Relaxed point defects in GaAl3P4 (P-43m)

Each is one defect in a periodic cell, named by the atoms that it adds and removes. Nearby atoms may have rearranged, and its site needn't be the most stable one. Unless it was free, the lattice is the bulk crystal's, which may come from another functional.

One P vacancy (Al18Ga6P23, charge +3), relaxed in r2SCAN:
47
Lattice="-5.4738 -5.4738 5.4738 -5.4738 5.4738 5.4738 -5.4738 0 -10.9475" pbc="T T T"
P -6.869 -1.392 -9.546
P -6.864 1.332 -6.823
Al -7.893 -2.424 -5.781
Ga -5.426 0.036 -5.444
Al -8.24 2.717 -5.448
P -6.811 -1.351 -4.072
P -9.576 1.352 -4.106
Al -2.756 -0.018 -2.753
Al -10.915 2.717 -2.768
Al -8.203 0.028 -2.741
Al -5.452 2.715 -2.719
Al -11.257 -2.424 -2.429
P -6.814 -4.069 -1.354
P -9.533 -1.358 -1.355
P -4.103 -1.367 -1.371
P -12.291 1.333 -1.389
P -6.844 1.369 -1.372
P -9.605 4.086 -1.351
Al -8.203 -2.747 0.031
Ga -10.898 0.032 0.036
Ga -5.489 -0.019 -0.016
Al -8.189 2.714 0.023
P -12.287 -1.391 1.33
P -4.131 1.36 1.345
P -9.564 -4.094 1.378
P -6.839 -1.376 1.368
P -9.547 1.361 1.387
P -6.844 4.112 1.369
Al -5.471 -2.749 2.701
Al -8.188 -0.017 2.747
Al -2.78 0.032 2.7
Al -10.898 2.724 2.729
Al -5.494 2.709 2.704
Al -13.364 -0.303 3.043
P -6.866 -4.074 4.087
P -9.574 -1.368 4.097
P -4.142 -1.357 4.092
P -6.843 1.374 4.106
Ga -5.779 5.174 5.171
Al -8.258 -2.749 5.479
Ga -10.927 -0.026 5.485
Ga -5.476 0.04 5.471
Al -8.237 2.717 5.452
P -6.863 -1.351 6.804
P -9.592 1.372 6.828
Al -8.246 0.032 8.176
P -9.55 -1.392 9.552

One P vacancy (Al18Ga6P23, charge -3), loosely relaxed in r2SCAN:
47
Lattice="-5.4738 -5.4738 5.4738 -5.4738 5.4738 5.4738 -5.4738 0 -10.9475" pbc="T T T"
P -6.811 -1.325 -9.605
Al -8.205 -0.1 -8.143
P -6.901 1.361 -6.807
P -9.526 -1.535 -6.729
Ga -5.521 -0.034 -5.496
Al -8.229 2.78 -5.477
Ga -10.914 -0.093 -5.442
Ga -10.686 -5.065 -5.251
Al -8.252 -3.17 -5.234
P -12.204 -1.535 -4.062
P -6.863 -1.428 -4.129
P -9.575 1.369 -4.104
P -4.146 1.391 -4.119
Al -10.702 -3.152 -2.761
Al -8.22 -0.044 -2.754
Al -2.751 0.029 -2.755
Al -10.949 2.777 -2.753
Al -5.489 -2.732 -2.725
Al -13.607 -0.098 -2.74
P -9.56 4.244 -1.498
P -6.867 -4.095 -1.387
P -9.591 -1.412 -1.381
P -4.086 -1.373 -1.37
P -12.271 1.353 -1.417
P -6.864 1.378 -1.395
Al -8.26 2.806 -0.089
Al -8.197 -2.728 -0.007
Ga -10.958 -0.036 -0.029
Ga -5.469 0.021 -0.013
P -9.58 1.394 1.34
P -6.818 -1.36 1.38
P -12.446 -1.229 1.394
P -4.092 1.336 1.399
P -6.861 4.09 1.356
Al -14.015 0.646 2.423
Al -11.03 -2.665 2.684
Al -8.212 0.021 2.728
Al -5.454 -2.767 2.758
Al -5.455 2.742 2.757
P -6.861 -4.113 4.072
P -9.587 -1.373 4.099
P -6.817 1.333 4.126
Al -8.185 -2.765 5.463
Ga -10.97 0.022 5.455
Al -8.165 2.748 5.505
P -9.531 1.334 6.843
P -9.605 -1.34 9.584

One P vacancy (Al18Ga6P23, charge +1), relaxed in r2SCAN:
47
Lattice="-5.4738 -5.4738 5.4738 -5.4738 5.4738 5.4738 -5.4738 0 -10.9475" pbc="T T T"
P -6.839 -1.364 -9.549
Al -8.218 -0.015 -8.185
P -6.825 1.35 -6.85
P -9.59 -1.407 -6.813
Al -8.199 -2.748 -5.46
Ga -5.467 -0.012 -5.469
Al -8.198 2.731 -5.474
P -12.292 -1.401 -4.116
P -6.851 -1.388 -4.09
P -9.577 1.365 -4.106
Al -10.934 -2.749 -2.732
Al -8.2 0.01 -2.739
Al -2.739 0 -2.727
Al -10.946 2.733 -2.729
P -6.853 -4.09 -1.391
P -15.022 -1.363 -1.364
P -9.55 -1.389 -1.39
P -4.101 -1.367 -1.366
P -12.328 1.353 -1.359
P -6.839 1.374 -1.369
P -9.584 4.134 -1.402
Al -8.203 -2.746 0.007
Ga -10.939 -0.014 -0.014
Ga -5.477 -0.002 0.004
Al -8.193 2.761 -0.019
P -9.566 1.375 1.342
P -9.587 -4.096 1.376
P -6.839 -1.379 1.373
P -12.335 -1.345 1.354
P -4.109 1.363 1.392
P -6.845 4.124 1.369
Al -10.96 -2.72 2.744
Al -5.467 -2.749 2.725
Al -13.701 0.041 2.707
Al -8.203 0.006 2.726
Al -10.927 2.732 2.734
Al -5.49 2.75 2.74
P -6.834 -4.087 4.12
P -9.571 -1.366 4.094
P -6.839 1.37 4.105
Ga -5.505 5.432 5.44
Al -8.231 -2.74 5.48
Ga -10.946 -0.009 5.457
Ga -5.476 0.002 5.472
Al -8.201 2.743 5.461
P -9.567 1.363 6.832
Al -8.194 -0.01 8.194

One P vacancy (Al18Ga6P23, charge -1), relaxed in r2SCAN:
47
Lattice="-5.4738 -5.4738 5.4738 -5.4738 5.4738 5.4738 -5.4738 0 -10.9475" pbc="T T T"
Al -8.298 -0.128 -8.067
P -6.918 1.349 -6.847
P -9.564 -1.584 -6.624
Ga -5.438 0.007 -5.563
Al -8.24 2.783 -5.482
Ga -10.959 -0.058 -5.43
Al -8.082 -3.076 -5.151
Ga -11.081 -5.074 -5.032
P -6.748 -1.372 -4.143
P -9.572 1.364 -4.108
Al -11.061 -3.063 -3.039
Al -8.183 -0.055 -2.798
Al -13.709 0.003 -2.655
Al -2.733 0.012 -2.74
Al -10.921 2.78 -2.745
P -9.57 -1.581 -1.597
P -9.482 4.289 -1.586
P -4.072 -1.358 -1.354
P -12.24 1.355 -1.38
P -6.844 1.357 -1.406
P -15.144 -1.178 -1.162
Ga -10.864 -0.123 -0.157
Al -8.176 -2.756 -0.066
Al -8.203 2.824 -0.118
Ga -5.475 0.025 0.026
P -9.556 -4.099 1.33
P -12.261 -1.364 1.302
P -9.539 1.365 1.251
P -6.837 -1.382 1.369
P -1.442 -1.378 1.436
P -6.845 4.104 1.369
P -4.131 1.366 1.48
Al -13.566 0.344 2.364
Al -10.945 -2.74 2.694
Al -8.203 0.022 2.703
Al -10.871 2.745 2.708
Al -5.494 -2.761 2.802
Al -5.474 2.828 2.851
P -6.918 -4.082 4.135
P -9.603 -1.355 4.079
P -12.245 1.386 4.066
P -6.839 1.354 4.13
Al -8.287 -2.727 5.488
Ga -10.951 0.005 5.473
Al -8.212 2.724 5.508
P -6.92 -1.384 6.869
P -9.591 1.362 6.875

One P vacancy (Al18Ga6P23, charge -2, atomic moments summing to 0.4 μB), relaxed in r2SCAN:
47
Lattice="-5.4738 -5.4738 5.4738 -5.4738 5.4738 5.4738 -5.4738 0 -10.9475" pbc="T T T"
Al -8.251 -0.115 -8.108
P -6.902 1.355 -6.839
P -9.541 -1.564 -6.673
Ga -5.487 -0.012 -5.531
Al -8.232 2.781 -5.487
Ga -10.935 -0.079 -5.439
Al -8.172 -3.125 -5.179
Ga -10.901 -5.068 -5.133
P -12.285 -1.467 -4.063
P -6.814 -1.402 -4.135
P -9.573 1.365 -4.11
Al -10.851 -3.127 -2.929
Al -8.204 -0.045 -2.771
Al -10.937 2.776 -2.753
Al -13.655 -0.053 -2.697
Al -2.749 0.02 -2.75
P -9.585 -1.49 -1.487
P -9.526 4.271 -1.544
P -4.085 -1.364 -1.362
P -12.26 1.357 -1.393
P -6.851 1.372 -1.402
P -15.116 -1.261 -1.266
Ga -10.909 -0.074 -0.09
Al -8.229 2.819 -0.104
Al -8.194 -2.738 -0.037
Ga -5.476 0.023 0.008
P -9.595 -4.091 1.34
P -9.558 1.385 1.298
P -6.83 -1.375 1.375
P -1.391 -1.353 1.386
P -12.36 -1.288 1.352
P -4.111 1.351 1.436
P -6.853 4.1 1.363
Al -13.77 0.48 2.399
Al -10.988 -2.696 2.687
Al -8.205 0.023 2.717
Al -10.919 2.745 2.728
Al -5.475 -2.765 2.784
Al -5.462 2.783 2.803
P -6.897 -4.099 4.096
P -9.591 -1.364 4.09
P -6.828 1.345 4.131
P -12.289 1.385 4.085
Al -8.229 -2.744 5.478
Ga -10.955 0.012 5.466
Al -8.193 2.737 5.506
P -9.558 1.348 6.863

One Ga vacancy (Al18Ga5P24, charge -3), relaxed in r2SCAN:
47
Lattice="-5.4738 -5.4738 5.4738 -5.4738 5.4738 5.4738 -5.4738 0 -10.9475" pbc="T T T"
P -6.842 1.36 -6.872
P -9.568 -1.375 -6.85
Al -8.252 2.765 -5.565
Ga -5.469 0.002 -5.516
Al -8.264 -2.782 -5.417
P -9.633 -4.143 -4.153
P -12.25 4.14 -4.164
P -6.831 -1.357 -4.118
P -9.584 1.389 -4.114
P -4.101 1.36 -4.119
Al -10.894 -2.777 -2.79
Al -8.229 0.004 -2.759
Al -11.031 2.761 -2.774
Al -5.477 -2.722 -2.723
Al -13.731 -0.083 -2.683
Al -2.674 0.077 -2.689
P -9.592 -1.354 -1.358
P -4.068 -1.378 -1.383
P -12.333 1.358 -1.356
P -6.844 1.373 -1.389
P -9.566 4.092 -1.399
Al -8.207 -2.722 -0.001
Ga -10.976 0.003 0.014
Ga -5.438 0.004 -0.021
Al -8.208 2.752 -0.003
P -12.347 -1.378 1.375
P -6.822 -1.351 1.354
P -9.571 1.373 1.384
P -4.081 1.359 1.351
P -6.849 4.09 1.394
Al -10.94 -2.72 2.719
Al -2.685 -0.083 2.679
Al -13.739 0.077 2.681
Al -5.52 -2.778 2.783
Al -8.187 0.004 2.754
Al -5.383 2.761 2.771
P -6.78 -4.143 4.148
P -9.583 -1.358 4.114
P -12.316 1.359 4.116
P -6.831 1.388 4.11
P -4.168 4.142 4.161
Al -8.149 -2.782 5.412
Ga -10.947 0.001 5.51
Ga -5.47 -0.024 5.471
Al -8.165 2.765 5.558
P -6.846 -1.372 6.844
P -9.572 1.359 6.865

One Ga vacancy (Al18Ga5P24, charge -2, atomic moments summing to 0.5 μB), loosely relaxed in r2SCAN:
47
Lattice="-5.4738 -5.4738 5.4738 -5.4738 5.4738 5.4738 -5.4738 0 -10.9475" pbc="T T T"
P -6.825 -1.277 -9.591
P -6.863 1.382 -6.841
Ga -5.497 -0.006 -5.497
Al -8.252 2.801 -5.522
Al -8.258 -2.807 -5.444
P -9.602 -4.199 -4.126
P -12.3 -1.395 -4.12
P -6.858 -1.383 -4.111
P -9.581 1.392 -4.114
P -4.12 1.364 -4.119
Al -10.911 -2.804 -2.784
Al -8.222 0.007 -2.754
Al -10.984 2.793 -2.777
Al -5.472 -2.731 -2.735
Al -2.722 0.037 -2.73
P -9.578 -1.38 -1.384
P -4.102 -1.365 -1.379
P -12.31 1.376 -1.389
P -6.844 1.365 -1.373
P -9.568 4.104 -1.373
Al -8.21 -2.738 -0.003
Ga -10.953 0 -0.016
Ga -5.463 -0.001 0.011
Al -8.206 2.746 -0.001
P -12.314 -1.365 1.373
P -6.837 -1.382 1.376
P -9.571 1.365 1.368
P -4.106 1.378 1.38
P -6.843 4.107 1.368
Al -10.944 -2.73 2.73
Al -13.691 0.037 2.726
Al -8.191 0.007 2.746
Al -2.738 -0.032 2.737
Al -5.505 -2.806 2.78
Al -5.423 2.798 2.773
P -6.814 -4.201 4.125
P -9.556 -1.381 4.103
P -4.114 -1.396 4.113
P -12.297 1.366 4.116
P -6.831 1.393 4.106
Al -8.157 -2.805 5.434
Ga -10.916 -0.003 5.49
Ga -5.471 -0.009 5.471
Al -8.164 2.797 5.511
P -9.55 1.382 6.839
Al -8.207 -0.042 8.208
P -9.598 -1.271 9.596

One Al vacancy (Al17Ga6P24, charge -3), loosely relaxed in r2SCAN:
47
Lattice="-5.4738 -5.4738 5.4738 -5.4738 5.4738 5.4738 -5.4738 0 -10.9475" pbc="T T T"
P -6.842 -1.362 -9.578
Al -8.158 0.034 -8.13
P -6.762 1.446 -6.929
P -9.573 -1.377 -6.835
Ga -5.564 0.032 -5.528
Al -8.161 2.659 -5.524
Al -8.26 -2.813 -5.424
Ga -10.997 -0.058 -5.414
P -6.86 -1.378 -4.096
P -9.577 1.367 -4.101
P -9.66 -4.026 -4.019
P -12.241 -1.442 -4.028
Al -13.626 -0.051 -2.793
Al -5.493 -2.731 -2.742
Al -8.266 -0.049 -2.683
Al -2.737 0.033 -2.738
Al -10.948 2.729 -2.736
P -6.866 -4.1 -1.38
P -15.031 -1.377 -1.376
P -9.647 -1.444 -1.449
P -4.106 -1.359 -1.374
P -12.319 1.365 -1.372
P -6.844 1.377 -1.371
P -9.577 4.111 -1.372
Al -8.266 -2.669 -0.053
Ga -10.893 -0.059 -0.065
Ga -5.468 0.024 0.016
Al -8.217 2.751 -0.006
Ga -16.328 0.034 0.051
P -9.584 -4.104 1.352
P -12.32 -1.375 1.357
P -6.846 -1.366 1.375
P -9.583 1.38 1.369
P -4.081 1.375 1.38
P -6.839 4.115 1.373
Al -10.952 -2.73 2.717
Al -13.735 0.035 2.654
Al -8.21 0.022 2.738
Al -5.453 2.744 2.743
Al -5.47 -2.73 2.755
P -6.838 -4.104 4.12
P -9.574 -1.369 4.099
P -6.836 1.382 4.104
Al -8.152 -2.669 5.526
Ga -10.95 0.023 5.455
Al -8.204 2.75 5.479
P -9.576 1.375 6.845

One Al vacancy (Al17Ga6P24, charge -2, atomic moments summing to 0.5 μB), relaxed in r2SCAN:
47
Lattice="-5.4738 -5.4738 5.4738 -5.4738 5.4738 5.4738 -5.4738 0 -10.9475" pbc="T T T"
P -6.833 -1.343 -9.576
Al -8.166 0.064 -8.175
P -6.823 1.474 -6.86
P -9.547 -1.358 -6.845
Al -8.206 -2.781 -5.469
Ga -5.511 0.061 -5.516
Al -8.218 2.712 -5.473
Ga -10.888 -5.403 -5.433
Ga -10.985 -0.081 -5.419
P -9.61 -3.987 -4.07
P -12.285 -1.483 -4.065
P -6.838 -1.36 -4.118
P -9.594 1.346 -4.092
Al -5.48 -2.733 -2.751
Al -13.63 -0.068 -2.774
Al -5.5 2.738 -2.751
Al -8.269 -0.073 -2.706
Al -2.734 0.014 -2.735
Al -10.947 2.739 -2.738
P -6.845 -4.093 -1.367
P -9.616 -1.485 -1.403
P -4.102 -1.369 -1.37
P -12.299 1.347 -1.387
P -6.864 1.354 -1.38
P -9.577 4.13 -1.381
Ga -10.906 -0.074 -0.056
Al -8.225 -2.701 -0.009
Ga -5.477 0.011 0.007
Al -8.219 2.747 -0.016
P -9.574 -4.097 1.377
P -12.339 -1.356 1.374
P -6.832 -1.369 1.384
P -9.577 1.367 1.356
P -4.104 1.382 1.363
P -6.844 4.106 1.368
Al -8.211 0.01 2.737
Al -13.728 0.071 2.684
Al -5.447 -2.729 2.751
Al -5.47 2.738 2.75
P -6.84 -4.094 4.099
P -9.589 -1.373 4.089
P -6.842 1.363 4.12
Al -8.194 -2.7 5.482
Ga -10.943 0.013 5.462
Al -8.2 2.748 5.489
P -9.56 1.359 6.852
P -9.584 -1.362 9.584

One interstitial P atom (Al18Ga6P25, charge +1), relaxed in r2SCAN:
49
Lattice="-5.4738 -5.4738 5.4738 -5.4738 5.4738 5.4738 -5.4738 0 -10.9475" pbc="T T T"
P -6.812 -1.339 -9.577
P -6.784 1.396 -6.919
Al -8.14 -2.555 -5.566
Al -8.196 2.695 -5.556
Ga -5.41 0.068 -5.524
P -9.599 -3.801 -4.224
P -6.817 -1.254 -4.129
P -9.569 1.388 -4.148
Al -5.391 -2.561 -2.798
Al -11.034 2.629 -2.784
Al -10.983 -2.555 -2.741
Al -8.209 0.067 -2.741
Al -2.665 0.056 -2.732
Al -8.251 4.625 -2.623
P -8.778 -4.199 -2.22
P -6.756 -3.829 -1.37
P -4.05 -1.274 -1.366
P -12.415 1.367 -1.379
P -6.808 1.387 -1.372
P -9.607 -1.219 -1.346
P -9.761 3.746 -1.172
Al -8.215 -2.571 0.025
Ga -16.371 0.012 0.011
Ga -5.437 0.046 0.016
Ga -10.975 0.127 0.016
Al -8.169 2.619 0.104
P -9.486 -4.087 1.328
P -12.221 -1.489 1.277
P -6.841 4.13 1.347
P -6.828 -1.274 1.403
P -4.076 1.428 1.358
P -9.592 1.362 1.462
Al -10.866 -2.793 2.717
Al -5.464 -2.68 2.714
Al -2.713 0.055 2.691
Al -5.464 2.772 2.718
Al -8.205 0.022 2.794
P -4.099 -1.281 4.042
P -6.78 -4.052 4.123
P -9.574 -1.374 4.091
P -6.844 1.432 4.09
Ga -10.966 -0.005 5.416
Ga -5.482 0.048 5.429
Al -8.187 -2.696 5.473
Al -8.195 2.791 5.454
P -6.882 -1.26 6.812
P -9.623 1.425 6.774
Al -8.292 0.04 8.166
P -9.569 -1.352 9.567

One interstitial P atom (Al18Ga6P25, charge -1), loosely relaxed in r2SCAN:
49
Lattice="-5.4738 -5.4738 5.4738 -5.4738 5.4738 5.4738 -5.4738 0 -10.9475" pbc="T T T"
Al -8.15 0.041 -8.266
P -9.507 -1.285 -6.891
P -6.752 1.378 -6.91
P -9.501 4.015 -6.9
Ga -10.893 0.013 -5.476
Ga -5.41 0.038 -5.512
Al -8.127 2.697 -5.489
Al -8.216 -2.712 -5.446
P -10.287 -3.79 -4.874
P -6.768 -1.303 -4.151
P -12.286 -1.295 -4.073
P -9.519 1.38 -4.103
P -12.316 4.022 -4.102
P -8.756 -3.758 -3.32
Al -10.848 -2.712 -2.776
Al -2.758 -0.041 -2.828
Al -5.489 -2.745 -2.74
Al -13.632 0.039 -2.691
Al -8.151 0.005 -2.739
Al -10.92 2.692 -2.719
P -4.076 -1.393 -1.392
P -6.778 1.362 -1.368
P -9.546 -1.295 -1.334
P -12.293 1.378 -1.294
P -9.543 4.024 -1.328
Al -8.145 -2.729 -0.041
Ga -10.88 0.035 0.049
Ga -5.413 -0.022 -0.014
Al -8.162 2.684 0.026
P -9.519 -4.091 1.303
P -4.038 1.368 1.308
P -12.214 -1.436 1.366
P -6.792 -1.368 1.369
P -9.535 1.376 1.428
P -6.786 4.063 1.368
Al -10.849 -2.773 2.741
Al -8.16 -0.014 2.746
Al -5.414 2.678 2.702
Al -5.428 -2.726 2.769
Al -13.431 -0.221 2.951
P -6.898 -4.16 3.978
P -9.492 -1.391 4.123
P -6.798 1.363 4.099
P -12.147 1.304 4.233
Ga -5.611 5.224 5.262
Al -8.091 -2.745 5.474
Al -8.202 2.696 5.465
Ga -10.804 -0.039 5.571
P -9.515 1.381 6.912

One interstitial P atom (Al18Ga6P25, charge -3), relaxed in r2SCAN:
49
Lattice="-5.4738 -5.4738 5.4738 -5.4738 5.4738 5.4738 -5.4738 0 -10.9475" pbc="T T T"
Al -8.175 -0.012 -8.186
P -6.788 1.488 -6.958
P -9.573 -1.373 -6.807
Ga -5.351 0.186 -5.64
Ga -10.944 0.013 -5.461
Al -8.168 2.735 -5.452
Al -8.259 -2.697 -5.236
P -9.819 -4.337 -4.351
P -6.658 -1.105 -4.315
P -12.245 -1.378 -4.072
P -9.554 1.356 -4.081
P -8.198 -2.797 -2.752
Al -10.685 -2.709 -2.779
Al -2.825 -0.01 -2.819
Al -5.74 -2.705 -2.703
Al -8.207 -0.169 -2.742
Al -13.603 -0.01 -2.653
Al -10.943 2.743 -2.712
P -4.183 -1.382 -1.402
P -6.87 1.355 -1.392
P -9.52 4.169 -1.446
P -12.382 1.485 -1.279
P -9.752 -1.123 -1.173
Al -8.159 -2.703 -0.236
Ga -5.48 0.014 -0.012
Al -8.259 2.736 -0.022
Ga -11.062 0.169 0.148
P -9.513 -3.986 1.279
P -6.852 -1.371 1.335
P -12.374 -1.306 1.44
P -4.077 1.334 1.364
P -6.86 4.002 1.428
P -9.639 1.481 1.476
Al -10.958 -2.731 2.713
Al -5.478 -2.741 2.739
Al -8.252 -0.011 2.715
Al -13.685 0.237 2.737
Al -5.479 2.642 2.741
P -6.9 -4.166 4.02
P -9.509 -1.461 4.132
P -6.878 1.332 4.117
P -4.096 4.003 4.051
P -12.081 1.136 4.354
Ga -5.621 5.286 5.307
Al -8.126 -2.782 5.499
Al -8.306 2.689 5.453
Ga -10.81 -0.19 5.646
P -6.92 4.012 6.818
P -9.531 1.306 6.933

One interstitial P atom (Al18Ga6P25, charge +2, atomic moments summing to 0.5 μB), loosely relaxed in r2SCAN:
49
Lattice="-5.4738 -5.4738 5.4738 -5.4738 5.4738 5.4738 -5.4738 0 -10.9475" pbc="T T T"
P -6.859 1.361 -6.85
Al -8.178 -2.681 -5.539
Ga -5.443 0.039 -5.506
Al -8.222 2.732 -5.494
P -9.583 -4.113 -4.172
P -6.809 -1.329 -4.137
P -9.58 1.386 -4.122
Al -11.09 -2.715 -2.751
Al -8.166 0.079 -2.781
Al -10.945 2.735 -2.756
Al -2.732 0.002 -2.731
P -8.484 -3.049 -2.471
P -4.09 -1.352 -1.359
P -9.572 -1.302 -1.377
P -12.317 1.377 -1.389
P -6.823 1.385 -1.367
P -9.593 4.077 -1.36
Ga -5.452 0.02 -0.008
Al -8.195 2.734 -0.01
Al -8.195 -2.709 0.137
Ga -11.014 0.089 0.065
P -12.291 -1.404 1.34
P -9.573 -4.102 1.377
P -1.393 -1.386 1.38
P -6.806 -1.331 1.39
P -9.55 1.37 1.366
P -4.1 1.384 1.361
P -6.861 4.093 1.384
Al -10.93 -2.738 2.746
Al -5.465 -2.735 2.743
Al -13.683 -0.158 2.731
Al -2.751 0.009 2.716
Al -5.475 2.727 2.731
Al -10.879 2.788 2.702
Al -8.191 0.016 2.752
P -6.842 -4.097 4.1
P -9.563 -1.366 4.09
P -4.108 -1.35 4.087
P -12.256 1.363 4.104
P -6.836 1.38 4.107
Ga -5.576 5.363 5.388
Al -8.211 -2.738 5.472
Ga -5.46 0.02 5.452
Al -8.215 2.728 5.462
Ga -10.865 -0.106 5.57
P -6.858 -1.326 6.802
P -9.585 1.376 6.841
Al -8.218 0.009 8.2
P -9.566 -1.372 9.559

One interstitial P atom (Al18Ga6P25, charge +4, atomic moments summing to 0.5 μB), loosely relaxed in r2SCAN:
49
Lattice="-5.4738 -5.4738 5.4738 -5.4738 5.4738 5.4738 -5.4738 0 -10.9475" pbc="T T T"
P -6.852 -1.363 -9.559
P -6.904 1.34 -6.83
Al -8.219 -2.726 -5.638
Ga -5.355 0.122 -5.596
Al -8.249 2.734 -5.481
P -4.119 1.349 -4.057
P -9.613 1.384 -4.132
P -9.519 -4.05 -4.042
P -6.899 -1.422 -4.044
Al -10.956 2.737 -2.765
Al -11.125 -2.731 -2.743
P -8.208 -2.737 -2.739
Al -2.721 -0.008 -2.711
Al -8.214 0.176 -2.736
Al -5.471 2.738 -2.708
P -6.906 -4.049 -1.434
P -9.528 -1.421 -1.43
P -12.306 1.347 -1.414
P -4.074 -1.349 -1.334
P -6.814 1.383 -1.342
P -9.595 4.044 -1.346
Ga -5.464 -0.003 0.012
Al -8.175 2.733 0.009
Ga -11.062 0.116 0.113
Al -8.209 -2.725 0.163
P -12.299 -1.425 1.343
P -6.82 -1.347 1.393
P -9.525 1.339 1.355
P -4.117 1.374 1.363
P -6.859 4.109 1.385
Al -5.477 -2.741 2.737
Al -13.687 -0.16 2.736
Al -2.776 -0.002 2.706
Al -10.773 2.744 2.743
Al -5.476 2.718 2.736
Al -8.176 -0.001 2.766
P -6.849 -4.079 4.105
P -9.57 -1.365 4.085
P -4.131 -1.348 4.078
P -6.836 1.376 4.11
Ga -5.618 5.337 5.329
Al -8.233 -2.749 5.482
Ga -5.487 -0.002 5.457
Al -8.192 2.727 5.467
Ga -10.801 -0.139 5.618
P -6.877 -1.347 6.807
P -9.575 1.396 6.844
Al -8.231 -0.008 8.186
P -9.566 -1.368 9.562

One interstitial P atom (Al18Ga6P25, charge -2, atomic moments summing to 0.5 μB), loosely relaxed in r2SCAN:
49
Lattice="-5.4738 -5.4738 5.4738 -5.4738 5.4738 5.4738 -5.4738 0 -10.9475" pbc="T T T"
Al -8.182 -0.012 -8.189
P -6.788 1.47 -6.945
P -9.576 -1.372 -6.813
Ga -5.363 0.195 -5.599
Ga -10.95 0.008 -5.468
Al -8.17 2.738 -5.472
Al -8.26 -2.694 -5.274
P -9.795 -4.306 -4.318
P -6.686 -1.134 -4.284
P -12.255 -1.371 -4.076
P -9.57 1.383 -4.098
P -8.208 -2.793 -2.763
Al -10.729 -2.701 -2.772
Al -2.798 -0.012 -2.796
Al -5.701 -2.703 -2.712
Al -8.21 -0.054 -2.744
Al -13.627 -0.009 -2.673
Al -10.962 2.743 -2.715
P -4.174 -1.378 -1.401
P -6.856 1.378 -1.376
P -9.551 4.149 -1.412
P -12.39 1.474 -1.292
P -9.725 -1.147 -1.203
Al -8.163 -2.699 -0.202
Ga -5.474 0.007 -0.006
Al -8.253 2.739 -0.002
Ga -11.044 0.18 0.119
P -9.5 -3.994 1.298
P -6.85 -1.371 1.341
P -12.344 -1.323 1.409
P -4.079 1.335 1.363
P -6.853 4.009 1.428
P -9.634 1.468 1.467
Al -10.94 -2.731 2.718
Al -5.478 -2.746 2.739
Al -8.244 -0.012 2.719
Al -13.688 0.138 2.737
Al -5.477 2.641 2.74
P -4.098 4.009 4.049
P -6.871 -4.168 4.053
P -9.502 -1.461 4.126
P -6.875 1.334 4.116
P -12.109 1.17 4.317
Ga -5.597 5.265 5.344
Al -8.304 2.686 5.448
Al -8.127 -2.785 5.503
Ga -10.834 -0.201 5.608
P -6.929 4.01 6.825
P -9.557 1.306 6.902

One interstitial Ga atom (Al18Ga7P24, charge +3), loosely relaxed in r2SCAN:
49
Lattice="-5.4738 -5.4738 5.4738 -5.4738 5.4738 5.4738 -5.4738 0 -10.9475" pbc="T T T"
P -6.869 1.336 -6.85
Al -8.202 -2.743 -5.624
Ga -5.379 0.069 -5.575
Al -8.225 2.72 -5.498
P -9.56 -4.118 -4.116
P -6.821 -1.391 -4.116
P -4.102 1.335 -4.084
P -9.589 1.364 -4.142
P -12.311 4.088 -4.102
Ga -8.203 -2.754 -2.753
Al -11.076 -2.743 -2.759
Al -8.196 0.119 -2.753
Al -10.938 2.719 -2.772
Al -2.708 -0.021 -2.737
Al -5.458 2.72 -2.73
P -9.565 -1.389 -1.385
P -4.064 -1.368 -1.357
P -12.295 1.332 -1.419
P -6.809 1.364 -1.362
P -9.578 4.049 -1.367
Ga -5.448 -0.013 -0.005
Al -8.169 2.723 -0.007
Al -8.189 -2.747 0.119
Ga -11.018 0.071 0.072
P -12.29 -1.426 1.335
P -9.52 1.333 1.344
P -6.808 -1.363 1.371
P -4.095 1.357 1.35
P -6.834 4.089 1.368
Al -5.463 -2.754 2.723
Al -13.668 -0.14 2.724
Al -8.168 -0.014 2.745
Al -2.749 -0.015 2.701
Al -10.788 2.727 2.728
Al -5.456 2.706 2.72
P -6.837 -4.1 4.088
P -9.555 -1.385 4.071
P -4.114 -1.365 4.07
P -12.3 1.359 4.083
P -6.82 1.361 4.093
Ga -5.474 -0.015 5.448
Ga -5.569 5.357 5.355
Al -8.214 -2.761 5.461
Al -8.18 2.713 5.455
Ga -10.828 -0.116 5.559
P -6.858 -1.368 6.802
P -9.562 1.379 6.829
Al -8.216 -0.019 8.177
P -9.558 -1.384 9.55

One interstitial Ga atom (Al18Ga7P24, charge +1), relaxed in r2SCAN:
49
Lattice="-5.4738 -5.4738 5.4738 -5.4738 5.4738 5.4738 -5.4738 0 -10.9475" pbc="T T T"
P -6.861 1.359 -6.867
Al -8.323 -2.657 -5.566
Ga -5.488 0.031 -5.488
Al -8.241 2.715 -5.505
P -9.623 -4.144 -4.147
P -6.845 -1.348 -4.135
P -9.606 1.361 -4.124
P -4.111 1.361 -4.116
Al -10.99 -2.778 -2.797
Al -8.203 0.024 -2.782
Al -10.973 2.713 -2.759
Al -5.415 -2.657 -2.657
Al -2.733 0.012 -2.747
Al -5.475 2.714 -2.733
P -9.484 -1.499 -1.501
P -12.332 1.334 -1.4
P -6.864 1.361 -1.375
P -4.078 -1.316 -1.327
P -9.647 4.036 -1.327
Ga -10.797 -0.179 -0.182
Al -8.191 -2.78 0.004
Ga -5.494 0.02 0.014
Al -8.214 2.719 0.004
P -12.326 -1.408 1.349
P -6.863 -1.371 1.35
Ga -12.275 1.29 1.294
P -1.388 -1.382 1.372
P -9.579 1.337 1.359
P -4.125 1.389 1.36
P -6.867 4.096 1.366
Al -5.5 -2.74 2.707
Al -8.222 -0.032 2.747
Al -2.756 0.014 2.699
Al -5.504 2.728 2.729
Al -13.796 -0.09 2.818
P -4.174 -1.313 4.042
P -6.85 -4.098 4.089
P -9.589 -1.39 4.098
P -12.311 1.332 4.12
P -6.884 1.377 4.092
P -4.135 4.081 4.089
Ga -5.517 5.436 5.433
Al -8.224 -2.746 5.458
Ga -10.941 -0.037 5.483
Ga -5.527 0.014 5.459
Al -8.226 2.732 5.485
P -6.867 -1.372 6.825
P -9.594 1.36 6.839
Al -8.253 -0.034 8.195
